Relaxed structures from a DFT study of interstitial H next to interstitial O in In2O3 (Ia-3)

They can include metastable forms and reference structures, such as a clean host or a free molecule. Learned potentials proposed many of the starting structures, and made any amorphous part.

A periodic cell (HIn64O97, charge -1), relaxed in DD-r2SCAN (23.2% exact exchange):
162
Lattice="-10.079 0 10.079 -10.079 0 -10.079 0 -10.079 -10.079" pbc="T T T"
In -10.405 -10.059 -17.649
O -8.907 -8.994 -16.636
O -11.64 -8.876 -16.216
In -10.1 -7.553 -15.432
In -7.549 -9.754 -15.098
O -13.568 -8.869 -13.988
O -8.981 -8.518 -13.915
O -11.21 -6.591 -13.908
O -6.236 -8.984 -13.525
In -14.781 -10.071 -12.585
In -9.766 -10.058 -12.592
In -7.563 -7.559 -12.592
In -12.636 -7.523 -12.562
In -10.428 -5.029 -12.592
O -11.29 -8.949 -11.63
O -8.894 -6.138 -11.638
O -3.928 -8.515 -11.262
O -6.143 -6.6 -11.271
O -11.179 -3.462 -11.276
O -8.533 -8.875 -11.175
O -14.032 -8.519 -11.241
O -11.639 -6.202 -11.166
In -10.087 -7.546 -10.416
In -12.605 -9.73 -10.068
In -2.509 -9.739 -10.079
In -7.547 -5.387 -10.085
In -12.557 -4.64 -10.045
In -15.152 -7.602 -9.678
In -5.036 -7.565 -9.738
In -10.057 -2.517 -9.731
O -16.701 -8.986 -8.957
O -6.594 -8.881 -8.976
O -13.568 -6.17 -8.971
O -3.48 -6.232 -8.975
O -8.483 -3.855 -8.994
O -13.713 -3.246 -8.955
O -11.566 -1.137 -8.976
O -11.192 -8.508 -8.885
O -1.096 -8.486 -8.883
O -8.961 -6.605 -8.894
O -13.921 -8.979 -8.501
O -3.841 -8.976 -8.518
O -6.221 -6.157 -8.528
O -11.172 -3.917 -8.497
O -8.868 -1.11 -8.514
O -16.242 -6.446 -8.285
In -10.425 -10.071 -7.557
In -7.553 -7.567 -7.562
In -2.521 -7.553 -7.556
In -12.609 -7.532 -7.56
In -9.706 -5.05 -7.561
In -14.827 -5.021 -7.565
In -4.692 -5.045 -7.571
In -7.546 -2.533 -7.572
In -5.372 -10.076 -7.548
In -17.68 -7.634 -7.519
In -12.525 -2.48 -7.518
O -8.891 -8.971 -6.593
O -11.257 -6.143 -6.597
O -1.204 -6.136 -6.586
O -6.224 -3.955 -6.636
O -16.332 -3.922 -6.55
O -13.918 -1.077 -6.558
O -8.97 -3.475 -6.25
O -16.221 -8.593 -6.176
O -6.145 -8.522 -6.222
O -13.996 -6.601 -6.206
O -3.941 -6.599 -6.224
O -8.512 -6.237 -6.151
O -3.474 -3.855 -6.157
O -13.581 -3.849 -6.167
O -11.165 -1.518 -6.212
O -11.64 -8.887 -6.146
O -18.639 -6.24 -6.116
O -6.604 -1.211 -6.149
In -10.082 -7.557 -5.379
In -15.118 -2.513 -5.375
In -5.029 -2.522 -5.413
In -7.563 -4.692 -5.061
In -7.562 -9.734 -5.031
In -12.614 -5.381 -5.05
In -2.534 -5.377 -5.031
In -17.649 -4.707 -5.036
In -12.606 -0.313 -5.018
In -15.119 -7.57 -4.699
In -5.05 -7.553 -4.69
In -10.1 -2.531 -4.714
O -8.561 -1.173 -3.954
O -13.565 -8.895 -3.924
O -11.195 -6.594 -3.855
O -16.68 -6.239 -3.936
O -6.618 -6.237 -3.939
O -11.673 -3.844 -3.944
O -1.572 -3.846 -3.926
O -6.162 -3.458 -3.946
O -3.936 -1.558 -3.861
O -8.973 -8.518 -3.847
O -16.221 -3.486 -3.841
O -14.023 -1.547 -3.835
O -8.943 -3.937 -3.553
O -6.233 -8.966 -3.468
O -13.936 -6.151 -3.475
O -3.878 -6.127 -3.479
O -18.976 -3.934 -3.482
O -11.283 -1.098 -3.478
In -5.44 -5.006 -2.562
In -7.599 -2.479 -2.594
In -9.74 -10.076 -2.518
In -12.6 -7.558 -2.518
In -7.558 -7.549 -2.492
In -15.459 -5.044 -2.525
In -10.419 -5.04 -2.53
In -17.635 -2.526 -2.527
In -12.605 -2.517 -2.519
In -2.548 -2.521 -2.509
In -4.699 -0.011 -2.505
O -11.263 -8.964 -1.554
O -8.913 -6.163 -1.561
O -13.927 -3.936 -1.56
O -3.91 -3.931 -1.55
O -16.304 -1.118 -1.565
O -6.23 -1.128 -1.537
O -6.835 -3.917 -1.407
O -11.183 -3.479 -1.199
O -19.047 -1.567 -1.197
O -9.003 -1.519 -1.2
O -8.521 -8.901 -1.103
O -6.148 -6.59 -1.13
O -11.643 -6.223 -1.111
O -16.669 -3.859 -1.117
O -13.559 -1.186 -1.098
O -3.478 -1.167 -1.123
In -10.069 -7.545 -0.341
In -15.113 -2.532 -0.348
In -5.057 -2.525 -0.291
In -7.554 -5.332 0.018
In -12.594 -4.699 -0.004
In -17.637 -0.374 -0.01
In -7.566 -0.336 0
H -5.219 -4.861 0.179
In -10.082 -2.509 0.333
O -5.771 -4.308 0.731
O -8.568 -3.826 1.118
O -11.637 -1.183 1.106
O -8.951 -6.577 1.191
O -14.001 -3.489 1.182
O -16.203 -1.596 1.185
O -6.158 -1.511 1.214
O -11.278 -3.937 1.554
O -8.895 -1.094 1.559
In -9.744 -5.04 2.527
In -12.591 -2.523 2.514
In -7.554 -2.526 2.514
In -15.466 -0.022 2.523
O -13.921 -1.112 3.473
O -8.985 -3.481 3.855
O -11.187 -1.554 3.851
O -6.598 -1.185 3.946
In -12.601 -0.339 5.043
In -10.087 -2.518 5.385
O -8.525 -1.189 6.148
O -11.271 -1.106 6.601

A periodic cell (HIn64O97, charge +2, net moment 1 μB), relaxed in r2SCAN:
162
Lattice="-10.1569 0 10.1569 -10.1569 0 -10.1569 0 -10.1569 -10.1569" pbc="T T T"
O -9.069 -8.975 -16.772
O -12.12 -9.047 -16.594
O -11.485 -8.899 -15.408
In -9.914 -7.369 -15.446
In -7.62 -9.816 -15.225
O -13.663 -9.026 -14.134
O -8.989 -8.571 -14.002
O -11.233 -6.574 -13.998
O -6.264 -9.039 -13.651
In -12.678 -7.627 -12.7
In -7.605 -7.618 -12.67
In -10.5 -5.042 -12.655
O -11.349 -9.044 -11.74
O -8.966 -6.19 -11.715
O -14.108 -8.591 -11.362
O -6.214 -6.615 -11.378
O -3.948 -8.604 -11.253
O -11.734 -6.281 -11.26
O -11.287 -3.497 -11.342
O -8.581 -8.957 -11.247
In -10.164 -7.616 -10.492
In -2.46 -9.851 -10.237
In -12.695 -9.821 -10.153
In -7.647 -5.4 -10.161
In -12.705 -4.741 -10.155
In -5.152 -7.568 -9.874
In -15.223 -7.617 -9.821
In -10.142 -2.562 -9.82
O -6.568 -8.953 -9.052
O -3.573 -6.303 -9.124
O -16.803 -8.967 -9.046
O -11.278 -8.598 -8.961
O -1.099 -8.582 -8.954
O -9.042 -6.647 -8.952
O -13.665 -6.275 -9.031
O -8.591 -3.879 -9.027
O -14.116 -3.502 -8.959
O -11.707 -1.19 -9.027
O -14.043 -9.042 -8.588
O -16.43 -6.196 -8.607
O -6.287 -6.185 -8.593
O -11.351 -3.956 -8.582
O -8.92 -1.126 -8.601
O -3.714 -9.247 -8.427
H -3.297 -9.864 -7.792
In -2.427 -7.37 -7.772
In -17.765 -7.63 -7.655
In -10.422 -0.04 -7.677
In -12.7 -7.622 -7.614
In -7.629 -7.6 -7.612
In -14.893 -5.087 -7.623
In -9.82 -5.079 -7.603
In -4.762 -5.064 -7.605
In -12.687 -2.564 -7.615
In -7.603 -2.55 -7.61
O -8.951 -9.037 -6.655
O -16.431 -3.955 -6.667
O -14.061 -1.112 -6.657
O -11.363 -6.195 -6.643
O -1.105 -6.206 -6.605
O -6.284 -3.963 -6.634
O -16.392 -8.591 -6.273
O -6.196 -8.585 -6.288
O -14.132 -6.651 -6.267
O -3.897 -6.657 -6.33
O -18.627 -6.206 -6.254
O -9.054 -3.494 -6.275
O -11.283 -1.497 -6.257
O -11.729 -8.958 -6.187
O -8.592 -6.269 -6.186
O -13.663 -3.872 -6.189
O -3.514 -3.892 -6.189
O -6.661 -1.193 -6.191
In -10.164 -7.616 -5.419
In -15.266 -2.573 -5.433
In -5.081 -2.531 -5.412
In -7.635 -9.804 -5.063
In -12.703 -5.432 -5.073
In -2.528 -5.405 -5.061
In -17.752 -4.687 -5.066
In -7.62 -4.736 -5.068
In -12.781 -0.574 -4.95
In -5.049 -7.633 -4.765
In -15.25 -7.616 -4.73
In -10.152 -2.549 -4.721
O -16.824 -6.272 -3.965
O -6.616 -6.284 -3.989
O -11.735 -3.89 -3.964
O -1.573 -3.859 -3.963
O -8.603 -1.183 -3.955
O -13.667 -8.952 -3.921
O -9.034 -8.576 -3.882
O -11.279 -6.653 -3.87
O -16.365 -3.504 -3.876
O -6.193 -3.509 -3.879
O -3.968 -1.561 -3.878
O -14.195 -1.662 -3.82
O -6.256 -9.043 -3.525
O -14.05 -6.194 -3.495
O -3.861 -6.233 -3.536
O -19.123 -3.955 -3.508
O -8.956 -3.962 -3.506
O -11.362 -1.192 -3.444
In -7.594 -7.614 -2.555
In -15.592 -5.063 -2.553
In -5.408 -5.088 -2.555
In -2.547 -2.541 -2.551
In -9.801 -10.156 -2.55
In -12.706 -7.6 -2.525
In -10.492 -5.089 -2.547
In -12.7 -2.588 -2.487
In -17.787 -2.535 -2.531
In -7.614 -2.542 -2.537
In -14.909 -0.003 -2.506
In -9.815 -0.008 -2.528
In -4.736 -0.005 -2.532
O -11.334 -9.024 -1.582
O -8.942 -6.193 -1.586
O -3.878 -3.974 -1.58
O -16.439 -1.122 -1.565
O -6.27 -1.12 -1.562
O -14.051 -3.982 -1.549
O -6.177 -6.652 -1.213
O -11.258 -3.534 -1.186
O -19.206 -1.565 -1.191
O -9.039 -1.573 -1.199
O -8.571 -8.961 -1.128
O -11.72 -6.285 -1.094
O -16.814 -3.874 -1.114
O -6.639 -3.884 -1.123
O -13.673 -1.209 -1.101
O -3.502 -1.207 -1.118
In -10.119 -7.61 -0.371
In -5.08 -2.552 -0.347
In -15.242 -2.549 -0.328
In -7.601 -5.421 -0.018
In -12.694 -4.723 -0.014
In -7.618 -0.35 -0.011
In -17.755 -0.346 -0.015
In -10.161 -2.532 0.34
O -8.589 -3.873 1.091
O -11.728 -1.215 1.116
O -9.04 -6.647 1.189
O -14.119 -3.537 1.208
O -16.343 -1.576 1.206
O -6.213 -1.58 1.199
O -11.372 -3.996 1.58
O -8.955 -1.103 1.567
In -9.775 -5.047 2.508
In -12.699 -2.541 2.549
In -7.642 -2.549 2.53
In -15.577 -0.003 2.543
In -10.505 0 2.543
In -5.56 -0.045 2.575
O -14.042 -1.119 3.517
O -9.046 -3.501 3.882
O -11.277 -1.566 3.882
O -6.688 -1.219 3.99
In -12.699 -0.334 5.089
In -10.164 -2.527 5.424
O -8.589 -1.195 6.2
O -11.358 -1.103 6.657

A periodic cell (HIn64O97, charge +1), relaxed in r2SCAN:
162
Lattice="-10.1569 0 10.1569 -10.1569 0 -10.1569 0 -10.1569 -10.1569" pbc="T T T"
O -8.962 -9.047 -16.818
O -11.731 -8.959 -16.355
In -10.16 -7.616 -15.596
In -7.62 -9.815 -15.253
O -13.671 -8.964 -14.126
O -9.034 -8.573 -14.052
O -11.268 -6.647 -14.052
O -6.26 -9.052 -13.686
In -12.725 -7.616 -12.731
In -7.568 -7.613 -12.737
In -10.519 -5.037 -12.728
O -11.366 -9.07 -11.776
O -8.915 -6.13 -11.739
O -8.535 -8.943 -11.352
O -14.124 -8.588 -11.359
O -3.972 -8.588 -11.363
O -6.184 -6.634 -11.356
O -11.742 -6.24 -11.36
O -11.281 -3.504 -11.349
In -10.144 -7.589 -10.823
In -12.743 -9.832 -10.174
In -2.542 -9.814 -10.157
In -7.57 -5.389 -10.18
In -12.704 -4.745 -10.156
In -15.248 -7.616 -9.813
In -5.084 -7.627 -9.819
In -10.161 -2.549 -9.813
O -11.592 -8.164 -9.205
O -16.812 -8.964 -9.043
O -6.679 -8.938 -9.012
O -10.29 -8.825 -8.951
O -1.127 -8.59 -8.957
O -13.686 -6.272 -9.031
O -3.533 -6.272 -9.045
O -8.6 -3.949 -9.029
O -14.12 -3.499 -8.963
O -11.726 -1.2 -9.046
O -9.153 -6.676 -8.901
O -14.056 -9.048 -8.574
O -3.895 -9.041 -8.596
H -9.608 -7.552 -8.649
O -16.442 -6.193 -8.587
O -6.314 -6.186 -8.592
O -11.363 -3.966 -8.584
O -8.963 -1.15 -8.584
In -17.78 -7.615 -7.621
In -2.549 -7.62 -7.621
In -14.901 -5.059 -7.634
In -4.736 -5.073 -7.619
In -9.857 -5.037 -7.554
In -7.615 -2.556 -7.623
In -12.699 -2.533 -7.621
In -10.503 -0.006 -7.623
In -12.809 -7.616 -7.512
In -7.51 -7.608 -7.507
O -1.206 -6.188 -6.664
O -8.892 -9.052 -6.575
O -11.369 -6.22 -6.623
O -16.425 -3.969 -6.643
O -6.283 -3.975 -6.647
O -14.028 -1.118 -6.647
O -11.7 -8.997 -6.255
O -16.352 -8.586 -6.281
O -3.972 -6.642 -6.284
O -9.038 -3.505 -6.263
O -11.267 -1.575 -6.279
O -6.129 -8.614 -6.245
O -14.164 -6.612 -6.244
O -18.747 -6.273 -6.195
O -8.59 -6.274 -6.199
O -13.658 -3.881 -6.195
O -3.518 -3.874 -6.201
O -6.655 -1.208 -6.2
In -10.151 -7.634 -5.401
In -15.224 -2.541 -5.419
In -5.084 -2.54 -5.419
In -12.7 -5.41 -5.055
In -2.54 -5.415 -5.096
In -17.775 -4.734 -5.085
In -7.616 -4.728 -5.06
In -12.691 -0.345 -5.084
In -7.58 -9.833 -5.033
In -15.239 -7.627 -4.727
In -5.068 -7.604 -4.717
In -10.157 -2.536 -4.729
O -13.649 -8.953 -3.977
O -16.79 -6.266 -3.97
O -6.656 -6.278 -3.963
O -11.719 -3.883 -3.955
O -1.585 -3.872 -3.967
O -8.576 -1.201 -3.968
O -9.044 -8.592 -3.854
O -11.27 -6.652 -3.875
O -16.35 -3.507 -3.885
O -6.196 -3.504 -3.876
O -14.113 -1.57 -3.879
O -3.969 -1.569 -3.877
O -6.272 -9.03 -3.489
O -14.033 -6.199 -3.5
O -3.886 -6.179 -3.52
O -19.108 -3.964 -3.506
O -8.96 -3.955 -3.498
O -11.352 -1.122 -3.517
In -15.56 -5.064 -2.553
In -9.794 -0.018 -2.573
In -12.692 -7.618 -2.531
In -7.624 -7.617 -2.525
In -10.497 -5.078 -2.528
In -5.429 -5.073 -2.534
In -17.766 -2.53 -2.542
In -12.689 -2.542 -2.543
In -7.616 -2.533 -2.526
In -2.548 -2.534 -2.532
In -14.894 -0.006 -2.547
In -4.734 -0.004 -2.538
O -11.361 -9.04 -1.562
O -8.962 -6.196 -1.564
O -14.03 -3.959 -1.572
O -3.884 -3.964 -1.567
O -16.431 -1.109 -1.57
O -6.284 -1.102 -1.561
O -6.194 -6.645 -1.199
O -11.27 -3.497 -1.191
O -19.194 -1.583 -1.193
O -9.044 -1.545 -1.183
O -8.594 -8.965 -1.101
O -11.728 -6.271 -1.108
O -16.789 -3.863 -1.127
O -6.652 -3.876 -1.111
O -13.666 -1.209 -1.121
O -3.512 -1.195 -1.115
In -10.162 -7.619 -0.335
In -15.234 -2.533 -0.35
In -5.081 -2.533 -0.347
In -7.625 -5.424 0.001
In -12.697 -4.733 0.001
In -17.781 -0.349 0.004
In -7.632 -0.324 0.012
In -10.161 -2.526 0.35
O -8.594 -3.892 1.113
O -9.051 -6.65 1.203
O -14.13 -3.507 1.191
O -16.358 -1.583 1.194
O -6.187 -1.558 1.193
O -11.72 -1.121 1.162
O -11.364 -3.931 1.571
O -8.921 -1.178 1.597
In -9.819 -5.069 2.536
In -7.586 -2.571 2.534
In -12.726 -2.526 2.525
In -15.599 -0.008 2.539
In -5.413 -0.02 2.539
In -10.392 -0.167 2.711
O -14.046 -1.11 3.514
O -9.037 -3.503 3.886
O -11.305 -1.638 3.93
O -6.636 -1.208 3.971
In -12.708 -0.353 5.088
In -10.148 -2.556 5.451
O -8.589 -1.201 6.205
O -11.355 -1.114 6.655
In -9.819 -0.002 7.634

A periodic cell (HIn64O97, charge -1), relaxed in r2SCAN:
162
Lattice="-10.1569 0 10.1569 -10.1569 0 -10.1569 0 -10.1569 -10.1569" pbc="T T T"
In -10.486 -10.136 -17.786
O -8.977 -9.062 -16.765
O -11.731 -8.947 -16.344
In -10.178 -7.611 -15.552
In -7.606 -9.829 -15.214
O -13.671 -8.938 -14.095
O -9.049 -8.583 -14.024
O -11.298 -6.643 -14.016
O -6.282 -9.05 -13.629
In -14.895 -10.149 -12.683
In -9.841 -10.137 -12.689
In -12.733 -7.581 -12.659
In -7.622 -7.617 -12.69
In -10.509 -5.068 -12.689
O -11.376 -9.017 -11.721
O -8.964 -6.187 -11.729
O -6.192 -6.653 -11.357
O -11.267 -3.487 -11.362
O -8.598 -8.946 -11.263
O -14.139 -8.584 -11.327
O -3.957 -8.58 -11.347
O -11.73 -6.249 -11.254
In -10.165 -7.605 -10.498
In -2.529 -9.814 -10.157
In -7.605 -5.43 -10.163
In -12.703 -9.805 -10.146
In -12.653 -4.676 -10.122
In -15.271 -7.662 -9.754
In -5.075 -7.624 -9.813
In -10.134 -2.536 -9.806
O -8.548 -3.887 -9.062
O -16.831 -9.056 -9.025
O -6.646 -8.952 -9.044
O -11.281 -8.572 -8.955
O -1.107 -8.551 -8.954
O -9.029 -6.658 -8.964
O -3.505 -6.278 -9.043
O -13.674 -6.218 -9.04
O -13.82 -3.274 -9.021
O -11.658 -1.146 -9.044
O -14.031 -9.048 -8.565
O -3.872 -9.044 -8.582
O -6.268 -6.207 -8.593
O -11.259 -3.947 -8.561
O -8.938 -1.12 -8.579
O -16.371 -6.494 -8.351
In -5.415 -10.154 -7.606
In -10.507 -10.149 -7.615
In -17.817 -7.693 -7.577
In -12.708 -7.59 -7.619
In -7.612 -7.626 -7.621
In -2.541 -7.612 -7.614
In -14.939 -5.058 -7.624
In -9.78 -5.089 -7.62
In -4.727 -5.085 -7.63
In -7.604 -2.553 -7.631
In -12.621 -2.5 -7.575
O -6.271 -3.984 -6.688
O -8.961 -9.039 -6.645
O -11.344 -6.192 -6.65
O -1.212 -6.185 -6.637
O -16.457 -3.95 -6.604
O -14.027 -1.087 -6.611
O -6.195 -8.586 -6.269
O -14.105 -6.651 -6.255
O -3.97 -6.651 -6.271
O -9.037 -3.501 -6.298
O -11.252 -1.53 -6.259
O -11.733 -8.957 -6.195
O -16.348 -8.657 -6.224
O -18.781 -6.287 -6.165
O -8.578 -6.284 -6.2
O -13.684 -3.879 -6.214
O -3.5 -3.886 -6.206
O -6.657 -1.22 -6.198
In -5.068 -2.542 -5.455
In -10.161 -7.616 -5.421
In -15.235 -2.532 -5.417
In -7.62 -9.808 -5.07
In -12.712 -5.423 -5.089
In -2.553 -5.42 -5.07
In -17.786 -4.742 -5.075
In -7.621 -4.728 -5.101
In -12.704 -0.317 -5.058
In -15.236 -7.629 -4.735
In -5.09 -7.611 -4.726
In -10.179 -2.551 -4.75
O -13.669 -8.965 -3.953
O -16.81 -6.285 -3.965
O -6.671 -6.284 -3.969
O -11.764 -3.875 -3.971
O -1.585 -3.877 -3.955
O -6.211 -3.483 -3.977
O -8.628 -1.18 -3.983
O -9.041 -8.582 -3.878
O -11.283 -6.646 -3.886
O -16.349 -3.512 -3.873
O -14.129 -1.559 -3.866
O -3.966 -1.572 -3.891
O -9.012 -3.966 -3.578
O -6.28 -9.034 -3.494
O -14.045 -6.201 -3.501
O -3.909 -6.175 -3.505
O -19.124 -3.963 -3.507
O -11.368 -1.109 -3.504
In -5.482 -5.044 -2.583
In -7.658 -2.497 -2.614
In -9.814 -10.153 -2.537
In -12.698 -7.617 -2.538
In -7.616 -7.607 -2.511
In -15.58 -5.083 -2.545
In -10.501 -5.079 -2.55
In -17.772 -2.545 -2.547
In -12.702 -2.536 -2.538
In -2.568 -2.541 -2.528
In -4.735 -0.011 -2.524
O -11.349 -9.032 -1.567
O -8.981 -6.21 -1.573
O -14.036 -3.965 -1.574
O -3.94 -3.962 -1.562
O -16.428 -1.129 -1.579
O -6.279 -1.136 -1.551
O -6.886 -3.946 -1.416
O -11.271 -3.504 -1.206
O -19.192 -1.58 -1.205
O -9.07 -1.533 -1.208
O -8.586 -8.97 -1.113
O -6.195 -6.641 -1.139
O -11.734 -6.269 -1.122
O -16.8 -3.89 -1.128
O -13.663 -1.194 -1.108
O -3.505 -1.176 -1.13
In -15.23 -2.552 -0.351
In -10.147 -7.603 -0.344
In -5.098 -2.545 -0.296
In -7.612 -5.375 0.02
In -12.691 -4.735 -0.004
In -17.773 -0.378 -0.01
In -7.625 -0.339 -0.001
H -5.254 -4.903 0.174
In -10.16 -2.529 0.336
O -5.812 -4.345 0.732
O -8.631 -3.858 1.129
O -11.728 -1.191 1.116
O -9.022 -6.631 1.2
O -14.108 -3.515 1.189
O -16.33 -1.61 1.192
O -6.207 -1.526 1.222
O -11.363 -3.966 1.567
O -8.966 -1.104 1.572
In -9.819 -5.08 2.546
In -12.688 -2.543 2.534
In -7.614 -2.543 2.536
In -15.587 -0.023 2.543
O -14.03 -1.122 3.499
O -9.054 -3.507 3.887
O -11.275 -1.567 3.883
O -6.651 -1.192 3.975
In -12.698 -0.343 5.082
In -10.166 -2.537 5.428
O -8.59 -1.196 6.197
O -11.358 -1.117 6.654
